Relaxed surfaces of RuVFe7Pd (P4mm)

Miller indices refer to the conventional cell with roughly a = 2.9 Å, c = 15.1 Å. A slab's termination, or an adsorbate's site, needn't be the most stable one. Unless it was free, the lattice is the bulk crystal's, which may come from another functional.

A (001) slab (14 Fe, 2 Pd, 2 Ru and 2 V atoms, net moment 0.2 μB), relaxed in RPBE with the first 10 atoms held:
20
Lattice="2.9092 0 0 0 2.9092 0 0 0 42.7861" pbc="T T F"
Pd 1.455 1.455 6.068
Fe 0 0 7.67
Fe 1.455 1.455 9.117
Fe 0 0 10.545
Fe 1.455 1.455 11.976
Fe 0 0 13.396
Fe 1.455 1.455 14.829
Fe 0 0 16.226
V 1.455 1.455 17.688
Ru 0 0 19.114
Pd 1.455 1.455 21.17
Fe 0 0 22.819
Fe 1.455 1.455 24.253
Fe 0 0 25.682
Fe 1.455 1.455 27.111
Fe 0 0 28.528
Fe 1.455 1.455 29.962
Fe 0 0 31.353
V 1.455 1.455 32.853
Ru 0 0 34.223

A (001) slab with N added as an adsorbate (70 Fe, 1 N, 10 Pd, 10 Ru and 10 V atoms, net moment 0.9 μB), relaxed in RPBE with the first 50 atoms held:
101
Lattice="2.9092 5.8183 0 -5.8183 2.9092 0 0 0 42.7861" pbc="T T F"
Pd -1.455 1.455 6.068
Pd -4.364 4.364 6.068
Pd -1.455 4.364 6.068
Pd 1.455 4.364 6.068
Pd -1.455 7.273 6.068
Fe 0 0 7.67
Fe -2.909 2.909 7.67
Fe 0 2.909 7.67
Fe -2.909 5.818 7.67
Fe 0 5.818 7.67
Fe -1.455 1.455 9.117
Fe -4.364 4.364 9.117
Fe -1.455 4.364 9.117
Fe 1.455 4.364 9.117
Fe -1.455 7.273 9.117
Fe 0 0 10.545
Fe -2.909 2.909 10.545
Fe 0 2.909 10.545
Fe -2.909 5.818 10.545
Fe 0 5.818 10.545
Fe -1.455 1.455 11.976
Fe -4.364 4.364 11.976
Fe -1.455 4.364 11.976
Fe 1.455 4.364 11.976
Fe -1.455 7.273 11.976
Fe 0 0 13.396
Fe -2.909 2.909 13.396
Fe 0 2.909 13.396
Fe -2.909 5.818 13.396
Fe 0 5.818 13.396
Fe -1.455 1.455 14.829
Fe -4.364 4.364 14.829
Fe -1.455 4.364 14.829
Fe 1.455 4.364 14.829
Fe -1.455 7.273 14.829
Fe 0 0 16.226
Fe -2.909 2.909 16.226
Fe 0 2.909 16.226
Fe -2.909 5.818 16.226
Fe 0 5.818 16.226
V -1.455 1.455 17.688
V -4.364 4.364 17.688
V -1.455 4.364 17.688
V 1.455 4.364 17.688
V -1.455 7.273 17.688
Ru 0 0 19.114
Ru -2.909 2.909 19.114
Ru 0 2.909 19.114
Ru -2.909 5.818 19.114
Ru 0 5.818 19.114
Pd -1.455 1.455 21.174
Pd -4.364 4.364 21.173
Pd -1.455 4.364 21.174
Pd 1.455 4.364 21.174
Pd -1.455 7.273 21.174
Fe 0 0 22.822
Fe -2.909 2.909 22.822
Fe 0 2.909 22.822
Fe -2.909 5.818 22.822
Fe 0 5.818 22.822
Fe -1.455 1.455 24.256
Fe -4.364 4.364 24.256
Fe -1.454 4.364 24.256
Fe 1.455 4.364 24.256
Fe -1.455 7.273 24.256
Fe 0 0 25.684
Fe -2.909 2.909 25.684
Fe 0 2.909 25.684
Fe -2.909 5.819 25.684
Fe 0 5.818 25.684
Fe -1.454 1.454 27.114
Fe -4.364 4.364 27.115
Fe -1.455 4.364 27.114
Fe 1.454 4.363 27.114
Fe -1.454 7.273 27.114
Fe -2.907 2.909 28.53
Fe -0.002 2.909 28.53
Fe -2.909 5.82 28.53
Fe 0 5.818 28.528
Fe -2.909 8.725 28.53
Fe -1.451 1.45 29.968
Fe -4.364 4.364 29.968
Fe -1.458 4.368 29.968
Fe 1.45 4.36 29.968
Fe -1.45 7.277 29.968
Fe -2.896 2.898 31.37
Fe -0.014 2.92 31.37
Fe -2.898 5.832 31.37
Fe 0 5.818 31.354
Fe 2.898 5.805 31.37
V -4.364 4.364 32.788
V -1.43 1.427 32.861
V 1.427 4.34 32.861
V -1.479 4.391 32.861
V -1.427 7.297 32.861
Ru 0 5.818 34.243
Ru -2.85 2.934 34.331
Ru -0.059 2.885 34.331
Ru -2.934 5.878 34.331
Ru -2.885 8.668 34.331
N -4.364 4.364 34.718

A (001) slab with O added as an adsorbate (70 Fe, 1 O, 10 Pd, 10 Ru and 10 V atoms, net moment 1.3 μB), relaxed in RPBE with the first 50 atoms held:
101
Lattice="2.9092 5.8183 0 -5.8183 2.9092 0 0 0 42.7861" pbc="T T F"
Pd -1.455 1.455 6.068
Pd -4.364 4.364 6.068
Pd -1.455 4.364 6.068
Pd 1.455 4.364 6.068
Pd -1.455 7.273 6.068
Fe 0 0 7.67
Fe -2.909 2.909 7.67
Fe 0 2.909 7.67
Fe -2.909 5.818 7.67
Fe 0 5.818 7.67
Fe -1.455 1.455 9.117
Fe -4.364 4.364 9.117
Fe -1.455 4.364 9.117
Fe 1.455 4.364 9.117
Fe -1.455 7.273 9.117
Fe 0 0 10.545
Fe -2.909 2.909 10.545
Fe 0 2.909 10.545
Fe -2.909 5.818 10.545
Fe 0 5.818 10.545
Fe -1.455 1.455 11.976
Fe -4.364 4.364 11.976
Fe -1.455 4.364 11.976
Fe 1.455 4.364 11.976
Fe -1.455 7.273 11.976
Fe 0 0 13.396
Fe -2.909 2.909 13.396
Fe 0 2.909 13.396
Fe -2.909 5.818 13.396
Fe 0 5.818 13.396
Fe -1.455 1.455 14.829
Fe -4.364 4.364 14.829
Fe -1.455 4.364 14.829
Fe 1.455 4.364 14.829
Fe -1.455 7.273 14.829
Fe 0 0 16.226
Fe -2.909 2.909 16.226
Fe 0 2.909 16.226
Fe -2.909 5.818 16.226
Fe 0 5.818 16.226
V -1.455 1.455 17.688
V -4.364 4.364 17.688
V -1.455 4.364 17.688
V 1.455 4.364 17.688
V -1.455 7.273 17.688
Ru 0 0 19.114
Ru -2.909 2.909 19.114
Ru 0 2.909 19.114
Ru -2.909 5.818 19.114
Ru 0 5.818 19.114
Pd -1.455 1.456 21.172
Pd -4.364 4.365 21.172
Pd -1.455 4.365 21.172
Pd 1.454 4.365 21.172
Pd -1.455 7.274 21.172
Fe 0 0.002 22.82
Fe -2.91 2.911 22.82
Fe 0 2.911 22.82
Fe -2.91 5.82 22.82
Fe 0 5.82 22.82
Fe -1.455 1.457 24.254
Fe -4.364 4.366 24.254
Fe -1.455 4.366 24.254
Fe 1.454 4.366 24.254
Fe -1.455 7.275 24.254
Fe -0.001 0.002 25.683
Fe -2.91 2.911 25.683
Fe 0 2.911 25.683
Fe -2.91 5.82 25.683
Fe 0 5.82 25.683
Fe -1.455 1.458 27.111
Fe -4.364 4.366 27.112
Fe -1.455 4.365 27.111
Fe 1.454 4.366 27.111
Fe -1.455 7.275 27.111
Fe -0.001 0.004 28.527
Fe -2.91 2.911 28.53
Fe -0.001 2.913 28.53
Fe -2.909 5.819 28.527
Fe -0.001 5.821 28.527
Fe -1.454 1.461 29.965
Fe -4.364 4.366 29.963
Fe -1.457 4.362 29.965
Fe 1.454 4.366 29.96
Fe -1.455 7.276 29.96
Fe -2.909 5.825 31.347
Fe -0.001 5.821 31.343
Fe 2.908 5.817 31.347
Fe -2.923 2.909 31.374
Fe 0.013 2.915 31.374
V -1.451 1.45 32.828
V -1.46 4.374 32.828
V 1.453 4.375 32.845
V -1.454 7.268 32.845
V -4.364 4.367 32.85
Ru -5.76 2.899 34.206
Ru -2.968 5.834 34.206
Ru -0.001 5.821 34.202
Ru -2.844 2.905 34.3
Ru -0.066 2.919 34.3
O -1.456 2.913 35.687

A (001) slab (70 Fe, 10 Pd, 10 Ru and 10 V atoms, net moment 1.2 μB), relaxed in RPBE with the first 50 atoms held:
100
Lattice="2.9092 5.8183 0 -5.8183 2.9092 0 0 0 42.7861" pbc="T T F"
Pd -1.455 1.455 6.068
Pd -4.364 4.364 6.068
Pd -1.455 4.364 6.068
Pd 1.455 4.364 6.068
Pd -1.455 7.273 6.068
Fe 0 0 7.67
Fe -2.909 2.909 7.67
Fe 0 2.909 7.67
Fe -2.909 5.818 7.67
Fe 0 5.818 7.67
Fe -1.455 1.455 9.117
Fe -4.364 4.364 9.117
Fe -1.455 4.364 9.117
Fe 1.455 4.364 9.117
Fe -1.455 7.273 9.117
Fe 0 0 10.545
Fe -2.909 2.909 10.545
Fe 0 2.909 10.545
Fe -2.909 5.818 10.545
Fe 0 5.818 10.545
Fe -1.455 1.455 11.976
Fe -4.364 4.364 11.976
Fe -1.455 4.364 11.976
Fe 1.455 4.364 11.976
Fe -1.455 7.273 11.976
Fe 0 0 13.396
Fe -2.909 2.909 13.396
Fe 0 2.909 13.396
Fe -2.909 5.818 13.396
Fe 0 5.818 13.396
Fe -1.455 1.455 14.829
Fe -4.364 4.364 14.829
Fe -1.455 4.364 14.829
Fe 1.455 4.364 14.829
Fe -1.455 7.273 14.829
Fe 0 0 16.226
Fe -2.909 2.909 16.226
Fe 0 2.909 16.226
Fe -2.909 5.818 16.226
Fe 0 5.818 16.226
V -1.455 1.455 17.688
V -4.364 4.364 17.688
V -1.455 4.364 17.688
V 1.455 4.364 17.688
V -1.455 7.273 17.688
Ru 0 0 19.114
Ru -2.909 2.909 19.114
Ru 0 2.909 19.114
Ru -2.909 5.818 19.114
Ru 0 5.818 19.114
Pd -1.455 1.456 21.177
Pd -4.364 4.365 21.177
Pd -1.455 4.365 21.177
Pd 1.454 4.365 21.177
Pd -1.455 7.274 21.177
Fe 0 0.002 22.822
Fe -2.91 2.911 22.823
Fe 0 2.911 22.823
Fe -2.91 5.82 22.822
Fe 0 5.82 22.822
Fe -1.455 1.457 24.255
Fe -4.364 4.366 24.256
Fe -1.455 4.366 24.255
Fe 1.454 4.366 24.255
Fe -1.455 7.276 24.256
Fe -0.001 0.003 25.684
Fe -2.91 2.912 25.684
Fe -0.001 2.912 25.684
Fe -2.91 5.821 25.684
Fe -0.001 5.821 25.684
Fe -1.455 1.458 27.112
Fe -4.364 4.367 27.112
Fe -1.455 4.367 27.112
Fe 1.454 4.367 27.111
Fe -1.455 7.276 27.111
Fe -0.001 0.004 28.527
Fe -2.91 2.913 28.527
Fe -0.001 2.912 28.527
Fe -2.91 5.821 28.527
Fe -0.001 5.822 28.527
Fe -1.455 1.458 29.961
Fe -4.364 4.367 29.96
Fe -1.455 4.368 29.961
Fe 1.454 4.368 29.96
Fe -1.455 7.276 29.96
Fe -0.002 0.004 31.352
Fe -2.911 2.913 31.353
Fe 0 2.912 31.353
Fe -2.909 5.822 31.352
Fe -0.001 5.822 31.352
V 1.454 4.367 32.847
V -1.455 7.277 32.847
V -1.455 1.46 32.851
V -4.365 4.368 32.851
V -1.456 4.366 32.851
Ru -0.001 0.002 34.217
Ru -2.911 2.913 34.221
Ru 0.001 2.913 34.221
Ru -2.909 5.824 34.217
Ru -0.001 5.822 34.216
